Relaxed structures from a DFT study of interstitial H at the Si core of the Frank partial of vacancy type in SiC (P63mc)

They can include metastable forms and reference structures, such as a clean host or a free molecule. Learned potentials proposed many of the starting structures, and made any amorphous part.

The defect in the dipole's cell (C360HSi360, charge +1), relaxed in r2SCAN:
721
Lattice="15.9459 -19.0004 0.0069 16.0182 19.0004 0.1043 0 0 12.3107" pbc="T T T"
Si 19.473 -8.436 0.049
C 14.198 -6.481 0.05
C 21.251 -8.999 0.052
C 19.482 -6.548 0.072
Si 15.984 -5.926 0.068
Si 21.235 -5.871 0.074
C 16.034 -4.056 0.105
C 21.254 -4.003 0.095
C 10.71 -3.701 0.067
Si 17.796 -3.437 0.111
Si 12.551 -3.332 0.104
C 8.989 2.862 0.12
Si 21.248 3.996 0.147
C 10.688 5.599 0.117
Si 7.116 5.742 0.066
C 16.012 5.927 0.124
C 21.276 5.856 0.107
Si 12.458 6.367 0.12
Si 17.771 6.57 0.116
C 7.125 7.65 0.064
C 12.468 8.245 0.097
C 17.77 8.462 0.091
Si 10.659 8.67 0.086
Si 15.993 9.071 0.091
C 10.662 10.552 0.064
C 17.878 -1.564 0.151
C 12.694 -1.508 0.188
Si 10.982 -0.869 0.237
Si 16.136 -0.934 0.162
Si 21.356 -0.916 0.151
C 16.131 0.93 0.195
Si 14.393 1.549 0.209
Si 19.54 1.552 0.223
C 14.297 3.408 0.164
C 19.496 3.422 0.157
Si 10.735 3.741 0.155
Si 16.034 4.054 0.154
C 11.045 0.918 0.295
C 21.28 0.915 0.303
Si 9.224 1.024 0.399
Si 6.355 0.233 1.222
C 4.489 -0.356 1.343
C 25.258 0.431 1.347
C 7.997 -3.311 1.405
C 2.625 -2.902 1.442
Si 4.456 -2.304 1.416
Si 0.792 0.323 1.423
C 16.776 -16.755 1.468
C 18.614 -14.2 1.519
C 13.25 -13.984 1.501
Si 15.045 -13.458 1.513
Si 20.405 -13.519 1.547
C 15.049 -11.55 1.543
C 9.728 -11.073 1.518
Si 13.29 -10.803 1.536
C 7.943 -8.375 1.501
Si 11.515 -8.134 1.539
C 6.164 -5.668 1.476
Si 7.969 -5.216 1.461
Si 24.198 -1.124 1.546
C 30.885 -0.32 1.534
Si 27.085 -0.047 1.458
C 6.346 2.285 1.479
Si 2.663 2.879 1.468
C 20.399 -11.59 1.574
Si 18.607 -10.996 1.562
C 18.597 -9.096 1.581
C 13.267 -8.916 1.555
C 23.923 -8.755 1.6
Si 16.83 -8.452 1.577
Si 22.117 -8.311 1.596
C 16.845 -6.564 1.604
C 22.119 -6.44 1.61
C 11.521 -6.255 1.557
Si 18.611 -5.937 1.614
Si 13.341 -5.825 1.592
Si 23.867 -5.722 1.6
C 18.649 -4.064 1.643
C 13.4 -3.978 1.639
C 23.846 -3.894 1.597
Si 20.397 -3.407 1.642
Si 9.817 -3.006 1.61
Si 25.509 -3.004 1.592
C 29.114 -2.971 1.564
H 27.245 1.76 1.648
C 27.375 2.852 1.581
Si 29.228 3.106 1.578
Si 8.038 3.305 1.633
Si 23.876 3.816 1.579
C 8.027 5.214 1.618
C 23.932 5.66 1.59
Si 25.746 6.041 1.602
Si 9.776 6.09 1.647
Si 20.414 6.513 1.644
C 9.795 7.974 1.628
Si 7.98 8.366 1.606
C 15.125 8.416 1.635
C 20.418 8.395 1.622
Si 23.99 8.74 1.609
Si 13.33 8.929 1.631
Si 18.655 9.077 1.625
C 13.321 10.829 1.607
C 18.642 10.976 1.606
Si 11.511 11.278 1.601
Si 22.2 11.424 1.602
Si 16.859 11.627 1.603
C 11.496 13.193 1.588
C 16.84 13.551 1.581
Si 13.223 14.049 1.579
Si 18.638 14.172 1.575
Si 14.975 16.735 1.552
Si 15.185 -3.415 1.65
C 15.281 -1.552 1.699
C 20.495 -1.545 1.684
Si 13.553 -0.914 1.725
Si 18.733 -0.937 1.695
Si 16.962 1.562 1.733
C 11.681 3.319 1.706
C 16.9 3.437 1.697
C 22.097 3.363 1.69
Si 13.412 3.986 1.697
Si 18.643 4.056 1.692
C 13.373 5.836 1.663
C 18.643 5.931 1.659
Si 15.126 6.531 1.659
C 9.95 -1.177 1.805
C 13.572 0.927 1.758
C 18.703 0.927 1.753
Si 11.831 1.505 1.809
Si 22.173 1.519 1.871
C 8.765 -0.067 2.046
C 7.281 -0.556 2.611
Si 24.502 1.285 2.841
Si 7.18 -2.505 2.9
Si 3.565 0.306 2.916
C 14.024 -16.691 2.998
Si 15.873 -16.095 3.013
C 15.91 -14.169 3.046
Si 8.846 -7.837 3.041
C 8.832 -5.94 3.018
Si 5.312 -4.943 3.007
C 5.343 -3 2.966
C 28.032 -0.359 3.047
C 1.712 -0.326 2.952
C 3.582 2.237 2.998
Si 5.403 2.908 3.026
Si 17.713 -13.554 3.063
Si 12.386 -13.261 3.05
C 17.716 -11.635 3.094
C 12.386 -11.359 3.071
Si 15.946 -10.958 3.089
Si 21.263 -10.888 3.121
Si 10.635 -10.548 3.063
C 15.937 -9.066 3.11
C 21.251 -8.999 3.129
C 10.6 -8.662 3.072
Si 14.18 -8.356 3.102
Si 19.473 -8.436 3.127
Si 24.797 -8.054 3.141
C 14.198 -6.481 3.129
C 19.482 -6.547 3.15
C 24.798 -6.181 3.138
Si 15.984 -5.926 3.147
Si 10.662 -5.563 3.095
Si 26.52 -5.301 3.136
C 10.71 -3.701 3.145
C 26.494 -3.372 3.131
Si 22.99 -3.328 3.139
Si 28.17 -2.425 3.116
C 23.157 -1.43 3.115
Si 29.965 0.347 3.058
C 24.701 3.107 3.096
C 5.38 4.87 3.079
Si 7.116 5.742 3.144
Si 23.071 6.343 3.142
C 7.125 7.65 3.142
C 23.076 8.215 3.147
C 10.662 10.552 3.143
C 21.303 10.852 3.143
C 15.976 10.974 3.147
Si 14.177 11.535 3.143
Si 19.537 11.588 3.141
C 14.15 13.476 3.124
C 19.527 13.509 3.119
Si 15.93 14.177 3.118
C 15.901 16.11 3.095
Si 17.728 16.748 3.083
Si 21.235 -5.871 3.153
C 16.034 -4.056 3.183
C 21.255 -4.003 3.172
Si 17.796 -3.437 3.189
Si 12.551 -3.332 3.182
C 17.877 -1.564 3.229
Si 16.136 -0.935 3.24
Si 21.358 -0.914 3.229
C 8.988 2.862 3.198
C 14.297 3.408 3.241
C 19.497 3.422 3.234
Si 26.523 3.439 3.161
Si 10.735 3.741 3.233
Si 21.249 3.996 3.225
Si 16.034 4.054 3.232
C 26.593 5.317 3.157
C 10.688 5.599 3.194
C 16.012 5.927 3.202
C 21.277 5.855 3.185
Si 12.458 6.367 3.198
Si 17.771 6.57 3.194
C 12.468 8.245 3.175
C 17.77 8.462 3.169
Si 10.659 8.67 3.165
Si 21.32 8.963 3.156
Si 15.993 9.071 3.169
C 12.694 -1.508 3.265
Si 10.982 -0.869 3.314
C 16.131 0.93 3.272
Si 14.393 1.549 3.286
Si 19.547 1.553 3.299
C 11.045 0.918 3.373
C 21.293 0.917 3.378
Si 9.224 1.024 3.477
Si 6.354 0.233 4.3
C 4.488 -0.356 4.421
C 25.25 0.46 4.424
C 16.775 -16.753 4.545
Si 7.97 -5.216 4.539
C 7.997 -3.311 4.483
C 2.625 -2.901 4.52
Si 4.456 -2.304 4.494
Si 0.785 0.324 4.499
Si 2.662 2.879 4.546
C 18.614 -14.201 4.597
C 13.229 -14.029 4.576
Si 15.031 -13.481 4.591
Si 20.405 -13.519 4.625
C 15.041 -11.563 4.62
C 9.726 -11.072 4.602
Si 18.607 -10.996 4.64
Si 13.288 -10.807 4.617
C 13.267 -8.919 4.634
C 7.943 -8.374 4.579
Si 11.515 -8.134 4.618
C 11.521 -6.256 4.635
C 6.164 -5.668 4.553
Si 24.23 -1.113 4.62
C 30.877 -0.31 4.607
Si 27.162 0.526 4.556
C 6.346 2.285 4.556
C 27.358 2.53 4.628
Si 14.973 16.744 4.631
C 20.399 -11.59 4.652
C 18.598 -9.096 4.659
C 23.923 -8.754 4.679
Si 16.831 -8.452 4.656
Si 22.117 -8.311 4.674
C 16.846 -6.564 4.683
C 22.118 -6.441 4.688
Si 18.611 -5.937 4.692
Si 13.341 -5.825 4.67
Si 23.865 -5.721 4.679
C 18.649 -4.063 4.72
C 13.4 -3.978 4.717
C 23.846 -3.898 4.676
Si 15.185 -3.415 4.728
Si 20.398 -3.406 4.72
Si 9.817 -3.006 4.688
Si 25.498 -2.991 4.671
C 29.117 -2.963 4.654
Si 29.182 3.035 4.652
Si 8.038 3.305 4.71
Si 23.872 3.813 4.662
C 8.027 5.214 4.696
C 23.93 5.658 4.669
C 13.373 5.836 4.741
C 18.642 5.931 4.736
Si 25.745 6.042 4.694
Si 9.776 6.09 4.725
Si 15.126 6.531 4.736
Si 20.414 6.513 4.722
C 9.795 7.974 4.706
Si 7.98 8.367 4.684
C 15.124 8.417 4.712
C 20.418 8.394 4.699
Si 23.99 8.74 4.689
Si 13.329 8.93 4.709
Si 18.655 9.077 4.703
C 13.32 10.83 4.686
C 18.642 10.976 4.684
Si 11.511 11.281 4.681
Si 22.201 11.424 4.68
Si 16.858 11.628 4.681
C 11.497 13.197 4.669
C 16.841 13.552 4.66
Si 13.221 14.058 4.663
Si 18.638 14.173 4.653
C 15.281 -1.552 4.776
C 20.496 -1.544 4.761
Si 13.553 -0.914 4.803
Si 18.734 -0.937 4.772
C 13.572 0.927 4.835
C 18.705 0.928 4.828
Si 16.964 1.562 4.809
C 11.681 3.319 4.784
C 16.9 3.437 4.774
C 22.092 3.364 4.769
Si 13.412 3.986 4.775
Si 18.643 4.056 4.769
C 9.95 -1.177 4.883
Si 11.831 1.505 4.886
Si 22.167 1.52 4.962
C 8.765 -0.067 5.124
C 7.28 -0.556 5.689
Si 24.47 1.281 5.913
C 5.344 -3 6.044
Si 7.18 -2.505 5.977
C 1.71 -0.325 6.029
Si 3.563 0.307 5.993
C 14.033 -16.688 6.079
Si 15.869 -16.094 6.09
C 15.909 -14.17 6.124
Si 17.711 -13.554 6.14
Si 12.379 -13.286 6.123
C 12.381 -11.374 6.148
Si 10.636 -10.551 6.142
Si 8.846 -7.838 6.119
C 8.833 -5.941 6.096
Si 5.312 -4.943 6.084
C 28.053 -0.267 6.107
Si 29.954 0.359 6.147
C 3.581 2.237 6.076
Si 5.402 2.908 6.104
C 17.715 -11.636 6.171
Si 15.942 -10.965 6.165
Si 21.263 -10.888 6.199
C 15.936 -9.07 6.187
C 21.252 -8.999 6.207
C 10.601 -8.664 6.151
Si 14.18 -8.358 6.18
Si 19.473 -8.436 6.204
Si 24.798 -8.051 6.218
C 14.198 -6.482 6.207
C 19.482 -6.547 6.227
C 24.8 -6.178 6.216
Si 15.984 -5.926 6.225
Si 21.236 -5.87 6.23
Si 10.662 -5.563 6.173
Si 26.521 -5.284 6.212
C 21.255 -4.002 6.25
C 10.71 -3.701 6.223
Si 22.991 -3.323 6.214
C 26.494 -3.349 6.205
Si 28.155 -2.348 6.177
C 23.159 -1.424 6.187
C 24.696 3.098 6.174
Si 26.538 3.334 6.194
C 5.38 4.87 6.157
C 26.598 5.257 6.214
Si 7.116 5.742 6.222
Si 23.07 6.34 6.22
C 7.125 7.65 6.22
C 23.075 8.213 6.225
C 17.769 8.462 6.246
Si 10.658 8.671 6.243
Si 21.319 8.963 6.234
Si 15.992 9.072 6.246
C 10.662 10.553 6.221
C 21.303 10.852 6.221
C 15.975 10.976 6.224
Si 14.176 11.538 6.221
Si 19.538 11.588 6.219
C 14.15 13.481 6.202
C 19.528 13.509 6.196
Si 15.929 14.181 6.195
C 15.901 16.114 6.173
Si 17.726 16.75 6.161
C 16.034 -4.056 6.261
Si 17.797 -3.437 6.266
Si 12.551 -3.332 6.26
C 17.878 -1.564 6.306
C 12.694 -1.508 6.343
Si 16.136 -0.934 6.317
Si 21.361 -0.915 6.306
C 16.132 0.93 6.349
C 8.988 2.862 6.275
C 14.297 3.408 6.319
C 19.495 3.422 6.313
Si 10.735 3.741 6.31
Si 21.247 3.996 6.304
Si 16.034 4.054 6.309
C 10.688 5.599 6.272
C 16.012 5.927 6.279
C 21.275 5.855 6.263
Si 12.458 6.367 6.275
Si 17.771 6.57 6.271
C 12.467 8.245 6.252
Si 10.982 -0.869 6.392
Si 14.394 1.549 6.364
Si 19.541 1.552 6.379
C 11.045 0.918 6.451
C 21.28 0.915 6.46
Si 9.224 1.024 6.554
Si 6.354 0.234 7.378
C 4.487 -0.356 7.499
C 25.256 0.461 7.498
C 16.775 -16.752 7.623
C 6.164 -5.669 7.631
Si 7.97 -5.216 7.617
C 7.997 -3.311 7.561
C 2.625 -2.9 7.598
Si 4.455 -2.303 7.572
Si 0.784 0.325 7.578
Si 27.181 0.536 7.629
C 6.346 2.285 7.634
Si 2.661 2.879 7.623
C 18.613 -14.2 7.674
C 13.229 -14.032 7.656
Si 15.029 -13.483 7.668
Si 20.404 -13.519 7.703
C 15.04 -11.566 7.698
C 20.399 -11.59 7.729
C 9.729 -11.089 7.674
Si 18.607 -10.996 7.717
Si 13.285 -10.813 7.692
C 18.598 -9.096 7.736
C 13.266 -8.923 7.71
Si 16.83 -8.454 7.733
C 7.945 -8.378 7.657
Si 11.516 -8.134 7.694
C 11.522 -6.255 7.712
Si 13.341 -5.825 7.747
Si 25.498 -2.985 7.746
C 29.109 -2.94 7.719
Si 24.232 -1.109 7.694
C 30.884 -0.306 7.689
C 27.362 2.525 7.718
Si 29.184 3.033 7.73
Si 23.874 3.809 7.734
C 23.931 5.654 7.745
C 11.497 13.203 7.743
C 16.842 13.553 7.737
Si 13.217 14.074 7.734
Si 18.639 14.174 7.73
Si 14.97 16.752 7.707
C 23.924 -8.754 7.756
Si 22.117 -8.311 7.751
C 16.846 -6.565 7.76
C 22.118 -6.441 7.765
Si 18.611 -5.937 7.77
Si 23.865 -5.719 7.755
C 18.649 -4.064 7.798
C 13.4 -3.977 7.794
C 23.846 -3.896 7.752
Si 15.185 -3.415 7.806
Si 20.397 -3.406 7.797
Si 9.817 -3.006 7.765
C 20.496 -1.545 7.839
Si 18.734 -0.937 7.85
Si 8.038 3.305 7.788
C 22.092 3.363 7.846
Si 18.642 4.056 7.847
C 8.027 5.214 7.774
C 13.373 5.836 7.819
C 18.642 5.931 7.814
Si 25.752 6.014 7.758
Si 9.776 6.09 7.802
Si 15.126 6.531 7.814
Si 20.413 6.513 7.799
C 9.795 7.974 7.784
Si 7.98 8.367 7.761
C 15.124 8.417 7.79
C 20.417 8.394 7.777
Si 23.992 8.734 7.764
Si 13.329 8.93 7.786
Si 18.654 9.078 7.781
C 13.319 10.83 7.762
C 18.642 10.976 7.761
Si 11.511 11.285 7.756
Si 22.201 11.422 7.757
Si 16.859 11.629 7.758
C 15.282 -1.552 7.854
Si 13.553 -0.914 7.88
C 13.572 0.927 7.912
C 18.701 0.927 7.908
Si 16.962 1.562 7.888
C 11.681 3.319 7.861
C 16.899 3.437 7.852
Si 13.412 3.986 7.853
C 9.95 -1.177 7.96
Si 11.831 1.505 7.964
Si 22.165 1.519 8.037
C 8.764 -0.067 8.201
C 7.28 -0.556 8.766
Si 24.47 1.28 8.978
C 5.344 -3 9.121
Si 7.18 -2.505 9.055
C 1.71 -0.325 9.108
Si 3.563 0.307 9.071
C 14.033 -16.689 9.161
Si 15.869 -16.094 9.168
C 15.909 -14.17 9.202
Si 17.711 -13.554 9.217
Si 12.379 -13.287 9.199
C 17.715 -11.636 9.248
C 12.381 -11.375 9.227
Si 15.942 -10.965 9.242
Si 10.636 -10.552 9.213
C 10.601 -8.665 9.225
Si 8.847 -7.838 9.195
C 8.833 -5.941 9.173
Si 5.312 -4.943 9.162
Si 28.155 -2.349 9.25
C 28.054 -0.269 9.194
Si 29.954 0.358 9.225
C 3.581 2.237 9.154
Si 5.402 2.908 9.181
C 5.38 4.869 9.234
C 15.901 16.114 9.248
Si 17.726 16.75 9.237
Si 21.263 -10.888 9.276
C 15.936 -9.07 9.264
C 21.252 -8.999 9.284
Si 14.18 -8.358 9.256
Si 19.473 -8.436 9.282
Si 24.798 -8.051 9.295
C 14.198 -6.482 9.283
C 19.482 -6.547 9.305
C 24.8 -6.178 9.293
Si 15.984 -5.926 9.301
Si 21.236 -5.87 9.307
Si 10.662 -5.563 9.25
Si 26.521 -5.284 9.288
C 16.033 -4.056 9.338
C 21.255 -4.002 9.328
C 10.71 -3.701 9.301
Si 17.796 -3.437 9.344
Si 12.551 -3.332 9.337
Si 22.991 -3.323 9.289
C 26.494 -3.35 9.282
C 23.159 -1.425 9.266
C 24.695 3.096 9.251
Si 26.538 3.332 9.266
C 26.598 5.255 9.293
C 10.688 5.599 9.35
Si 7.116 5.742 9.299
C 21.275 5.855 9.34
Si 23.07 6.339 9.295
Si 17.77 6.57 9.349
C 7.125 7.65 9.297
C 12.467 8.245 9.33
C 23.075 8.212 9.301
C 17.769 8.462 9.324
Si 10.658 8.67 9.319
Si 21.319 8.962 9.311
Si 15.992 9.072 9.324
C 10.662 10.553 9.297
C 21.303 10.852 9.299
C 15.976 10.975 9.301
Si 14.177 11.537 9.295
Si 19.538 11.588 9.296
C 14.151 13.479 9.271
C 19.528 13.509 9.274
Si 15.93 14.181 9.27
C 17.878 -1.564 9.384
C 12.694 -1.508 9.42
Si 16.136 -0.934 9.395
Si 21.361 -0.916 9.384
C 16.13 0.93 9.427
Si 14.393 1.549 9.442
C 8.988 2.862 9.353
C 14.297 3.408 9.397
C 19.495 3.422 9.39
Si 10.735 3.741 9.388
Si 21.247 3.995 9.38
Si 16.034 4.054 9.387
C 16.012 5.927 9.357
Si 12.458 6.367 9.353
Si 10.982 -0.869 9.47
C 11.045 0.918 9.528
C 21.281 0.915 9.538
Si 19.541 1.552 9.457
Si 9.225 1.024 9.632
Si 6.354 0.233 10.455
C 7.997 -3.311 10.638
Si 4.456 -2.304 10.649
C 4.488 -0.356 10.576
C 25.249 0.459 10.574
C 16.774 -16.753 10.702
C 13.228 -14.031 10.735
Si 15.03 -13.481 10.745
C 9.726 -11.076 10.747
C 7.943 -8.375 10.734
C 6.164 -5.668 10.708
Si 7.97 -5.216 10.694
C 2.625 -2.901 10.675
Si 0.785 0.324 10.657
Si 27.162 0.526 10.698
C 6.346 2.284 10.712
Si 2.662 2.879 10.701
C 18.614 -14.201 10.752
Si 20.405 -13.519 10.78
C 15.04 -11.564 10.776
C 20.399 -11.59 10.807
Si 18.607 -10.996 10.794
Si 13.287 -10.808 10.767
C 18.598 -9.096 10.814
C 13.267 -8.92 10.786
C 23.923 -8.754 10.833
Si 16.831 -8.452 10.809
Si 22.117 -8.311 10.828
Si 11.515 -8.135 10.77
C 16.846 -6.564 10.837
C 22.118 -6.441 10.843
C 11.521 -6.256 10.789
Si 18.611 -5.937 10.847
Si 13.341 -5.825 10.824
Si 23.865 -5.721 10.832
C 23.845 -3.898 10.83
Si 9.817 -3.006 10.843
Si 25.498 -2.991 10.822
C 29.12 -2.968 10.781
Si 24.23 -1.113 10.77
C 30.877 -0.31 10.771
C 27.358 2.524 10.809
Si 29.181 3.033 10.808
Si 23.872 3.81 10.808
C 23.931 5.656 10.822
Si 25.746 6.037 10.825
Si 7.98 8.366 10.838
Si 23.99 8.739 10.84
C 13.32 10.829 10.839
C 18.642 10.976 10.839
Si 11.511 11.28 10.832
Si 22.201 11.423 10.835
Si 16.859 11.628 10.836
C 11.498 13.196 10.818
C 16.841 13.551 10.813
Si 13.223 14.055 10.805
Si 18.638 14.173 10.807
Si 14.974 16.743 10.783
C 18.649 -4.064 10.876
C 13.4 -3.978 10.872
Si 15.185 -3.415 10.883
Si 20.397 -3.407 10.874
C 15.281 -1.552 10.932
C 20.495 -1.545 10.916
Si 18.733 -0.937 10.927
Si 8.038 3.305 10.865
C 11.681 3.319 10.939
C 16.899 3.437 10.93
C 22.092 3.363 10.924
Si 13.412 3.986 10.93
Si 18.642 4.056 10.925
C 8.027 5.214 10.851
C 13.373 5.836 10.896
C 18.642 5.931 10.892
Si 9.776 6.09 10.88
Si 15.126 6.531 10.892
Si 20.413 6.513 10.877
C 9.795 7.974 10.861
C 15.124 8.417 10.867
C 20.418 8.394 10.855
Si 13.329 8.93 10.864
Si 18.655 9.077 10.858
C 9.95 -1.177 11.038
Si 13.553 -0.914 10.958
C 13.572 0.927 10.991
C 18.701 0.927 10.985
Si 11.831 1.505 11.042
Si 16.961 1.562 10.966
Si 22.163 1.519 11.115
C 8.765 -0.067 11.279
C 7.28 -0.556 11.844
Si 7.18 -2.505 12.132
Si 3.565 0.306 12.148
Si 24.478 1.284 12.054
C 14.022 -16.692 12.244
Si 15.872 -16.096 12.246
Si 5.312 -4.943 12.239
C 5.343 -3 12.199
C 28.043 -0.363 12.242
C 1.712 -0.326 12.185
C 3.581 2.237 12.231
C 15.91 -14.169 12.28
Si 17.713 -13.554 12.293
Si 12.385 -13.265 12.272
C 17.716 -11.636 12.325
C 12.385 -11.361 12.303
Si 15.946 -10.958 12.318
Si 10.635 -10.548 12.291
C 15.937 -9.066 12.34
C 10.6 -8.662 12.303
Si 14.18 -8.356 12.333
Si 8.846 -7.837 12.273
C 8.833 -5.94 12.251
Si 10.662 -5.563 12.328
Si 28.175 -2.437 12.31
C 23.157 -1.428 12.341
Si 29.965 0.346 12.315
Si 5.403 2.908 12.259
C 24.7 3.102 12.33
Si 26.523 3.416 12.309
C 5.38 4.869 12.312
Si 15.93 14.177 12.348
C 15.901 16.109 12.326
Si 17.728 16.747 12.315
Si 21.263 -10.888 12.354
Si 24.797 -8.054 12.373
C 24.798 -6.181 12.37
Si 26.52 -5.302 12.364
C 26.495 -3.373 12.355
Si 22.989 -3.327 12.365
C 26.594 5.304 12.355
Si 23.071 6.342 12.372
C 23.076 8.214 12.379
Si 21.319 8.963 12.389
C 21.303 10.852 12.376
C 15.976 10.974 12.379
Si 14.177 11.534 12.373
Si 19.538 11.588 12.374
C 14.15 13.475 12.351
C 19.527 13.508 12.351
